Relaxed crystal structures

K3Fe2O8 (R-3m), relaxed in r2SCAN:
{"group": "R-3m", "cell": {"a": 5.69, "c": 21.273}, "sites": [["K", "3a", 0, 0, 0], ["K", "6c", 0, 0, 0.2048], ["Fe", "6c", 0, 0, 0.4082], ["O", "6c", 0, 0, 0.3324], ["O", "18h", 0.1548, 0.8452, 0.5657]]}

Cs3Ru2O8 (R-3m), relaxed in r2SCAN:
{"group": "R-3m", "cell": {"a": 6.364, "c": 23.431}, "sites": [["Cs", "3a", 0, 0, 0], ["Cs", "6c", 0, 0, 0.2031], ["Ru", "6c", 0, 0, 0.4076], ["O", "6c", 0, 0, 0.3333], ["O", "18h", 0.1492, 0.8508, 0.5668]]}

Rb3Ru2O8 (R-3m), relaxed in r2SCAN:
{"group": "R-3m", "cell": {"a": 6.095, "c": 22.372}, "sites": [["Rb", "3a", 0, 0, 0], ["Rb", "6c", 0, 0, 0.2014], ["Ru", "6c", 0, 0, 0.4063], ["O", "6c", 0, 0, 0.3285], ["O", "18h", 0.1554, 0.8446, 0.5665]]}

K3Ru2O8 (R-3m), relaxed in r2SCAN:
{"group": "R-3m", "cell": {"a": 5.914, "c": 21.449}, "sites": [["K", "3a", 0, 0, 0], ["K", "6c", 0, 0, 0.1997], ["Ru", "6c", 0, 0, 0.4051], ["O", "6c", 0, 0, 0.3239], ["O", "18h", 0.16, 0.84, 0.5665]]}

Ca2Co3O8 (R-3m), relaxed in r2SCAN:
{"group": "R-3m", "cell": {"a": 5.717, "c": 15.349}, "sites": [["Ca", "6c", 0, 0, 0.1496], ["Co", "9e", 0.5, 0, 0], ["O", "6c", 0, 0, 0.3983], ["O", "18h", 0.8164, 0.1836, 0.0638]]}

Ca2Rh3O8 (R-3m), relaxed in r2SCAN:
{"group": "R-3m", "cell": {"a": 6.139, "c": 15.205}, "sites": [["Ca", "6c", 0, 0, 0.1478], ["Rh", "9e", 0.5, 0, 0], ["O", "6c", 0, 0, 0.3964], ["O", "18h", 0.8165, 0.1835, 0.069]]}

Cd2Co3O8 (C2/m), relaxed in r2SCAN:
{"group": "C2/m", "cell": {"a": 10.756, "b": 5.695, "c": 4.857, "beta": 109.61}, "sites": [["Cd", "4i", 0.7224, 0, 0.671], ["Co", "2c", 0, 0, 0.5], ["Co", "4g", 0, 0.2569, 0], ["O", "8j", 0.0994, 0.222, 0.3913], ["O", "4i", 0.0969, 0, 0.9073], ["O", "4i", 0.6015, 0, 0.9587]]}

Cu2Co3O8 (C2/m), relaxed in r2SCAN:
{"group": "C2/m", "cell": {"a": 9.207, "b": 5.539, "c": 4.839, "beta": 98.37}, "sites": [["Cu", "4i", 0.7135, 0, 0.5636], ["Co", "2c", 0, 0, 0.5], ["Co", "4g", 0, 0.2535, 0], ["O", "8j", 0.1174, 0.2302, 0.3536], ["O", "4i", 0.1023, 0, 0.8594], ["O", "4i", 0.6069, 0, 0.8868]]}

Cd2Co3O8 (R-3m), relaxed in r2SCAN:
{"group": "R-3m", "cell": {"a": 5.681, "c": 15.213}, "sites": [["Cd", "6c", 0, 0, 0.1474], ["Co", "9e", 0.5, 0, 0], ["O", "6c", 0, 0, 0.3981], ["O", "18h", 0.8164, 0.1836, 0.065]]}

Tl2Co3O8 (R-3m), relaxed in r2SCAN:
{"group": "R-3m", "cell": {"a": 5.777, "c": 15.156}, "sites": [["Tl", "6c", 0, 0, 0.1474], ["Co", "9e", 0.5, 0, 0], ["O", "6c", 0, 0, 0.3917], ["O", "18h", 0.8166, 0.1834, 0.0685]]}
